Relaxed structures from a DFT study of an adlayer of OH on Si-terminated PtSi(011) (axes b < a < c)

They can include metastable forms and reference structures, such as a clean host or a free molecule. Learned potentials proposed many of the starting structures, and made any amorphous part.

A slab (H19O19Pt48Si48), relaxed in rev-vdW-DF2 with the first 48 atoms held:
134
Lattice="13.2958 0 0 -5.9615 11.8844 0 0 0 25" pbc="T T F"
Si 6.135 1.099 6
Si 12.101 1.52 6
Si 1.321 4.07 6
Si 7.286 4.491 6
Si -3.494 7.041 6
Si 2.472 7.462 6
Si 4.988 10.012 6
Si -2.342 10.433 6
Pt 3.877 0.831 6.859
Pt 8.06 2.352 6.859
Pt -0.938 3.802 6.859
Pt 3.245 5.323 6.859
Pt 7.544 6.773 6.859
Pt -1.569 8.294 6.859
Pt 2.729 9.744 6.859
Pt 6.912 11.265 6.859
Pt 10.164 0.376 7.21
Pt 1.167 1.826 7.21
Pt 5.35 3.347 7.21
Pt 9.648 4.797 7.21
Pt 0.535 6.318 7.21
Pt 4.834 7.768 7.21
Pt -4.279 9.289 7.21
Pt 0.019 10.739 7.21
Si 7.906 0.108 8.069
Si 10.422 2.658 8.069
Si 3.091 3.079 8.069
Si 5.607 5.629 8.069
Si -1.723 6.051 8.069
Si 0.793 8.601 8.069
Si 6.758 9.022 8.069
Si -4.021 11.572 8.069
Si 4.608 0.151 9.099
Si 7.124 2.701 9.099
Si -0.206 3.122 9.099
Si 2.31 5.672 9.099
Si 8.275 6.093 9.099
Si -2.505 8.643 9.099
Si 3.461 9.065 9.099
Si 5.977 11.615 9.099
Pt 0.567 0.984 9.958
Pt 4.866 2.433 9.958
Pt 9.049 3.955 9.958
Pt 0.051 5.405 9.958
Pt 4.234 6.926 9.958
Pt 8.533 8.376 9.958
Pt -0.58 9.897 9.958
Pt 3.719 11.347 9.958
Pt 11.136 1.957 10.21
Pt 6.964 0.504 10.293
Pt 2.191 3.468 10.319
Pt 6.311 4.885 10.304
Pt -2.654 6.446 10.318
Pt 1.523 7.885 10.257
Pt 5.863 9.38 10.307
Pt -3.314 10.858 10.383
Si -1.916 4.252 11.045
Si 1.735 10.205 11.021
Si 2.912 1.286 11.103
Si 6.605 7.176 11.102
Si 8.864 1.76 11.22
Si -0.717 7.664 11.177
Si 4.126 4.62 11.337
Si 7.76 10.574 11.318
Si -0.5 1.217 12.153
Si 5.639 1.567 12.18
Si 0.825 4.518 12.219
Si 3.142 7.13 12.178
Si 9.311 7.515 12.229
Si -1.689 10.262 12.232
Si 4.514 10.371 12.2
Si 7.988 4.238 12.279
Pt 10.471 0.776 12.73
Pt 1.531 2.273 12.879
Pt 0.739 6.767 12.891
Pt 5.214 8.138 12.86
Pt -1.105 3.379 13.019
Pt 10.229 5.361 13.034
Pt 2.494 9.312 13.024
Pt 0.505 11.326 12.978
Pt 5.647 3.648 13.144
Pt 7.479 6.426 13.122
Pt 3.74 0.591 13.198
Pt -4.09 9.633 13.187
Pt -1.67 8.171 13.333
Pt 3.173 5.151 13.442
Pt 6.801 11.08 13.421
Pt 8.108 2.105 13.501
Si 2.769 11.569 13.981
Si -1.008 5.867 14.402
Si 1.036 0.73 14.573
Si 9.676 3.638 14.571
Si 4.867 6.533 14.557
Si -0.157 9.674 14.556
Si 4.565 2.31 14.869
O 6.211 5.664 15.106
O 2.424 0.073 15.203
O 1.073 8.716 15.219
O 11.049 2.864 15.254
Si 8.375 8.742 15.301
O 2.217 4.957 15.403
O 5.73 10.913 15.4
O -0.328 4.846 15.516
H 0.715 4.816 15.485
O -1.829 6.907 15.531
O 3.166 11.245 15.549
H -0.686 1.715 15.636
H 9.691 6.907 15.644
H 4.2 11.111 15.588
O 5.438 1.223 15.71
O 7.785 1.86 15.719
H -1.672 3.532 15.718
H 2.915 3.712 15.746
H 6.879 6.06 15.716
O 8.742 7.176 15.666
O 6.791 8.676 15.727
H 6.289 9.583 15.654
H 6.504 1.441 15.758
O 8.846 4.262 15.847
H -3.6 11.114 15.759
O 0.14 1.237 15.872
O 3.461 2.851 15.901
H 2.535 5.703 15.949
O 4.085 7.131 15.898
H 1.585 9.176 15.917
O -0.876 10.374 15.85
H -0.873 11.373 15.858
H 8.364 1.136 16.042
H 6.2 11.545 15.98
H 8.297 3.516 16.209
H -1.299 7.156 16.314
O -4.088 9.743 16.378
H 4.671 7.668 16.466
H -4.265 9.606 17.325

A slab (H20O20Pt48Si48), relaxed in rev-vdW-DF2 with the first 48 atoms held:
136
Lattice="13.2958 0 0 -5.9615 11.8844 0 0 0 25" pbc="T T F"
Si 6.135 1.099 6
Si 12.101 1.52 6
Si 1.321 4.07 6
Si 7.286 4.491 6
Si -3.494 7.041 6
Si 2.472 7.462 6
Si 4.988 10.012 6
Si -2.342 10.433 6
Pt 3.877 0.831 6.859
Pt 8.06 2.352 6.859
Pt -0.938 3.802 6.859
Pt 3.245 5.323 6.859
Pt 7.544 6.773 6.859
Pt -1.569 8.294 6.859
Pt 2.729 9.744 6.859
Pt 6.912 11.265 6.859
Pt 10.164 0.376 7.21
Pt 1.167 1.826 7.21
Pt 5.35 3.347 7.21
Pt 9.648 4.797 7.21
Pt 0.535 6.318 7.21
Pt 4.834 7.768 7.21
Pt -4.279 9.289 7.21
Pt 0.019 10.739 7.21
Si 7.906 0.108 8.069
Si 10.422 2.658 8.069
Si 3.091 3.079 8.069
Si 5.607 5.629 8.069
Si -1.723 6.051 8.069
Si 0.793 8.601 8.069
Si 6.758 9.022 8.069
Si -4.021 11.572 8.069
Si 4.608 0.151 9.099
Si 7.124 2.701 9.099
Si -0.206 3.122 9.099
Si 2.31 5.672 9.099
Si 8.275 6.093 9.099
Si -2.505 8.643 9.099
Si 3.461 9.065 9.099
Si 5.977 11.615 9.099
Pt 0.567 0.984 9.958
Pt 4.866 2.433 9.958
Pt 9.049 3.955 9.958
Pt 0.051 5.405 9.958
Pt 4.234 6.926 9.958
Pt 8.533 8.376 9.958
Pt -0.58 9.897 9.958
Pt 3.719 11.347 9.958
Pt 11.158 1.94 10.181
Pt 2.166 3.408 10.249
Pt -2.696 6.411 10.195
Pt 6.317 4.908 10.268
Pt 1.544 7.897 10.257
Pt 5.843 9.393 10.318
Pt 6.941 0.482 10.392
Pt -3.269 10.894 10.391
Si 8.904 1.725 11.107
Si -2.001 4.258 11.097
Si 6.573 7.207 11.069
Si -0.731 7.64 11.069
Si 1.722 10.196 11.098
Si 2.972 1.271 11.176
Si 4.112 4.619 11.221
Si 7.773 10.614 11.282
Si -0.534 1.238 12.152
Si 0.798 4.534 12.151
Si 5.638 1.68 12.275
Si 3.126 7.118 12.253
Si 9.218 7.579 12.309
Si -1.581 10.276 12.346
Si 4.519 10.308 12.273
Si 8.248 4.145 12.388
Pt 10.455 0.752 12.677
Pt 1.514 2.254 12.823
Pt 0.7 6.812 12.865
Pt 5.202 8.031 12.926
Pt -1.089 3.435 13.029
Pt 10.226 5.426 12.996
Pt 7.402 6.277 13.011
Pt -1.823 8.032 13.072
Pt 2.46 9.337 13.107
Pt -4.009 9.758 13.138
Pt 2.956 4.962 13.198
Pt 0.448 11.349 13.233
Pt 7.958 1.989 13.348
Pt 5.698 3.929 13.252
Pt 3.812 0.693 13.356
Pt 6.821 11.08 13.397
Si 2.797 11.62 14.039
Si -1.025 5.928 14.372
Si 5.359 6.129 14.528
Si 0.993 0.802 14.575
Si 4.757 2.563 14.942
O 2.396 0.224 15.227
O -0.493 4.563 15.216
O 1.985 4.72 15.18
Si 9.15 2.833 15.308
H 0.588 4.57 15.267
O 10.811 2.607 15.371
Si 8.846 8.863 15.351
Si 0.277 10.241 15.35
O 5.853 10.778 15.396
O 1.501 9.096 15.545
O -1.109 9.351 15.535
H 4.397 11.079 15.537
H 11.322 3.423 15.602
H 2.802 3.6 15.619
H 2.373 5.491 15.644
O 6.701 6.087 15.582
O 9.323 7.32 15.602
O 3.361 11.307 15.566
H -0.816 1.671 15.655
O 8.964 4.396 15.708
H 8.133 4.932 15.668
O 4.143 6.397 15.67
H 6.637 9.52 15.711
O -1.337 6.808 15.843
H -3.031 7.107 15.788
H -1.004 8.384 15.777
H -3.575 11.252 15.799
O 0.06 1.265 15.856
O 3.513 2.899 15.895
H 6.967 7.003 15.883
O 7.299 8.746 15.857
O 5.785 1.881 16.028
H 2.291 9.507 15.959
H 6.285 11.442 15.973
H 6.77 2.004 16.058
H -2.599 9.723 16.257
O -3.581 9.867 16.384
H 5.979 0.284 16.509
H 8.693 0.963 16.487
O 8.448 1.922 16.507
H -1.059 6.278 16.615
H 4.499 6.292 16.572
O 0.403 11.26 16.609

A slab (H20O20Pt48Si48), relaxed in rev-vdW-DF2 with the first 48 atoms held:
136
Lattice="13.2958 0 0 -5.9615 11.8844 0 0 0 25" pbc="T T F"
Si 6.135 1.099 6
Si 12.101 1.52 6
Si 1.321 4.07 6
Si 7.286 4.491 6
Si -3.494 7.041 6
Si 2.472 7.462 6
Si 4.988 10.012 6
Si -2.342 10.433 6
Pt 3.877 0.831 6.859
Pt 8.06 2.352 6.859
Pt -0.938 3.802 6.859
Pt 3.245 5.323 6.859
Pt 7.544 6.773 6.859
Pt -1.569 8.294 6.859
Pt 2.729 9.744 6.859
Pt 6.912 11.265 6.859
Pt 10.164 0.376 7.21
Pt 1.167 1.826 7.21
Pt 5.35 3.347 7.21
Pt 9.648 4.797 7.21
Pt 0.535 6.318 7.21
Pt 4.834 7.768 7.21
Pt -4.279 9.289 7.21
Pt 0.019 10.739 7.21
Si 7.906 0.108 8.069
Si 10.422 2.658 8.069
Si 3.091 3.079 8.069
Si 5.607 5.629 8.069
Si -1.723 6.051 8.069
Si 0.793 8.601 8.069
Si 6.758 9.022 8.069
Si -4.021 11.572 8.069
Si 4.608 0.151 9.099
Si 7.124 2.701 9.099
Si -0.206 3.122 9.099
Si 2.31 5.672 9.099
Si 8.275 6.093 9.099
Si -2.505 8.643 9.099
Si 3.461 9.065 9.099
Si 5.977 11.615 9.099
Pt 0.567 0.984 9.958
Pt 4.866 2.433 9.958
Pt 9.049 3.955 9.958
Pt 0.051 5.405 9.958
Pt 4.234 6.926 9.958
Pt 8.533 8.376 9.958
Pt -0.58 9.897 9.958
Pt 3.719 11.347 9.958
Pt 11.159 1.934 10.169
Pt -2.707 6.397 10.191
Pt 2.204 3.449 10.303
Pt 6.323 4.899 10.289
Pt 1.523 7.896 10.259
Pt 5.853 9.416 10.307
Pt 6.956 0.473 10.372
Pt -3.278 10.87 10.421
Si 8.913 1.736 11.121
Si -1.965 4.235 11.102
Si 6.565 7.209 11.058
Si -0.758 7.637 11.054
Si 1.725 10.193 11.092
Si 2.956 1.267 11.152
Si 4.122 4.657 11.297
Si 7.772 10.612 11.302
Si -0.487 1.255 12.176
Si 5.655 1.579 12.213
Si 0.855 4.513 12.19
Si 3.048 7.183 12.19
Si 4.508 10.44 12.228
Si 9.181 7.46 12.276
Si -1.583 10.218 12.345
Si 8.143 4.181 12.364
Pt 10.488 0.854 12.728
Pt 5.12 8.16 12.821
Pt 1.573 2.256 12.871
Pt 0.679 6.78 12.851
Pt 10.202 5.373 12.972
Pt -1.048 3.433 13.056
Pt 5.622 3.734 13.13
Pt 7.283 6.312 13.054
Pt -1.855 7.991 13.052
Pt 2.517 9.436 13.124
Pt -4.096 9.611 13.165
Pt 0.465 11.302 13.196
Pt 3.83 0.617 13.295
Pt 7.928 2.013 13.355
Pt 3.101 5.114 13.377
Pt 6.824 11.085 13.414
Si 2.808 11.722 14.091
Si -1.069 5.945 14.407
Si 4.675 6.597 14.548
Si 1.068 0.728 14.575
Si 4.653 2.438 14.906
H 1.001 8.03 14.99
O 2.476 0.051 15.142
O -0.5 4.571 15.207
H 0.54 4.611 15.336
O 2.046 4.816 15.326
Si 8.598 8.69 15.306
Si 0.269 10.142 15.285
Si 8.908 2.913 15.388
O 6.043 6.001 15.352
O 1.394 8.857 15.367
O 5.89 10.694 15.395
O 10.553 2.816 15.522
O -1.221 9.508 15.507
H 2.763 3.613 15.643
H 6.44 9.313 15.629
H 4.391 11.13 15.572
O 3.401 11.442 15.596
H 11.099 3.61 15.706
H 7.479 4.669 15.691
H 8.909 6.374 15.666
H 3.156 7.9 15.71
H -1.245 8.533 15.731
O 7.021 8.45 15.697
H -3.509 11.101 15.716
H -0.604 1.699 15.771
O 3.381 2.793 15.817
O 8.439 4.463 15.761
H 6.443 6.835 15.759
O -1.439 6.89 15.753
O 3.806 7.176 15.837
O 9.302 7.262 15.827
O 0.215 1.185 15.917
H 2.366 5.519 15.927
H -2.433 6.996 15.889
O 5.646 1.716 15.997
H 6.369 11.276 16.019
H 6.621 1.893 16.094
O -4.051 9.795 16.39
H 6.09 0.067 16.537
O 0.661 11.12 16.527
H 8.575 1.037 16.589
O 8.246 1.969 16.588
H -3.803 9.475 17.274

A slab (H20O20Pt48Si48), relaxed in rev-vdW-DF2 with the first 48 atoms held:
136
Lattice="13.2958 0 0 -5.9615 11.8844 0 0 0 25" pbc="T T F"
Si 6.135 1.099 6
Si 12.101 1.52 6
Si 1.321 4.07 6
Si 7.286 4.491 6
Si -3.494 7.041 6
Si 2.472 7.462 6
Si 4.988 10.012 6
Si -2.342 10.433 6
Pt 3.877 0.831 6.859
Pt 8.06 2.352 6.859
Pt -0.938 3.802 6.859
Pt 3.245 5.323 6.859
Pt 7.544 6.773 6.859
Pt -1.569 8.294 6.859
Pt 2.729 9.744 6.859
Pt 6.912 11.265 6.859
Pt 10.164 0.376 7.21
Pt 1.167 1.826 7.21
Pt 5.35 3.347 7.21
Pt 9.648 4.797 7.21
Pt 0.535 6.318 7.21
Pt 4.834 7.768 7.21
Pt -4.279 9.289 7.21
Pt 0.019 10.739 7.21
Si 7.906 0.108 8.069
Si 10.422 2.658 8.069
Si 3.091 3.079 8.069
Si 5.607 5.629 8.069
Si -1.723 6.051 8.069
Si 0.793 8.601 8.069
Si 6.758 9.022 8.069
Si -4.021 11.572 8.069
Si 4.608 0.151 9.099
Si 7.124 2.701 9.099
Si -0.206 3.122 9.099
Si 2.31 5.672 9.099
Si 8.275 6.093 9.099
Si -2.505 8.643 9.099
Si 3.461 9.065 9.099
Si 5.977 11.615 9.099
Pt 0.567 0.984 9.958
Pt 4.866 2.433 9.958
Pt 9.049 3.955 9.958
Pt 0.051 5.405 9.958
Pt 4.234 6.926 9.958
Pt 8.533 8.376 9.958
Pt -0.58 9.897 9.958
Pt 3.719 11.347 9.958
Pt 11.162 1.939 10.181
Pt -2.704 6.4 10.197
Pt 2.199 3.458 10.305
Pt 6.328 4.898 10.291
Pt 1.516 7.892 10.257
Pt 5.856 9.394 10.316
Pt 6.955 0.477 10.378
Pt -3.284 10.882 10.419
Si 8.915 1.738 11.116
Si -1.979 4.247 11.1
Si 6.594 7.188 11.094
Si -0.751 7.627 11.104
Si 1.726 10.187 11.08
Si 2.944 1.281 11.156
Si 4.124 4.66 11.288
Si 7.762 10.613 11.3
Si -0.507 1.272 12.17
Si 5.642 1.586 12.203
Si 0.832 4.546 12.199
Si 3.076 7.18 12.197
Si 9.281 7.495 12.229
Si 4.489 10.397 12.233
Si -1.612 10.252 12.302
Si 8.148 4.215 12.366
Pt 10.467 0.819 12.718
Pt 1.555 2.281 12.868
Pt 0.7 6.797 12.896
Pt 5.166 8.137 12.859
Pt 10.205 5.395 13.007
Pt -1.073 3.453 13.051
Pt 5.65 3.73 13.094
Pt 7.416 6.407 13.108
Pt -1.818 8.05 13.119
Pt 2.468 9.383 13.109
Pt -4.111 9.63 13.161
Pt 0.446 11.321 13.187
Pt 3.816 0.643 13.307
Pt 7.941 2.024 13.344
Pt 3.113 5.117 13.375
Pt 6.809 11.107 13.407
Si 2.779 11.679 14.044
Si -1.065 5.925 14.416
Si 4.79 6.495 14.526
Si 1.06 0.742 14.563
Si 4.666 2.446 14.884
O 6.253 5.863 15.081
O 2.453 0.075 15.177
O -0.46 4.6 15.29
H 0.592 4.635 15.345
O 2.07 4.854 15.327
Si 8.545 8.703 15.311
O -1.187 9.29 15.27
Si 0.215 10.164 15.258
Si 8.99 2.878 15.374
O 5.811 10.864 15.402
O 10.65 2.735 15.479
O 1.447 9.026 15.468
H 4.365 11.143 15.548
H 6.476 5.062 15.602
H 8.745 5.199 15.583
O 3.318 11.338 15.572
H -0.608 1.766 15.717
H 11.186 3.535 15.673
H 2.817 3.66 15.666
O 9.085 7.177 15.678
H 6.451 9.491 15.658
H -3.553 11.103 15.723
H -3.232 7.086 15.793
H -1.209 8.46 15.811
O 6.977 8.619 15.752
O 0.194 1.231 15.893
O 3.45 2.861 15.851
O 8.424 4.329 15.91
H 2.363 5.603 15.883
O -1.533 6.767 15.875
O 3.991 6.992 15.901
O 5.683 1.766 15.987
H 6.67 1.874 16.033
H 2.208 9.405 15.955
H 6.272 11.509 15.975
O -3.953 9.751 16.384
H 5.862 0.135 16.498
H 8.636 0.945 16.471
O 8.325 1.883 16.528
H 4.6 7.307 16.595
O 0.307 11.12 16.573
H -1.221 6.272 16.657
H -4.293 9.741 17.296
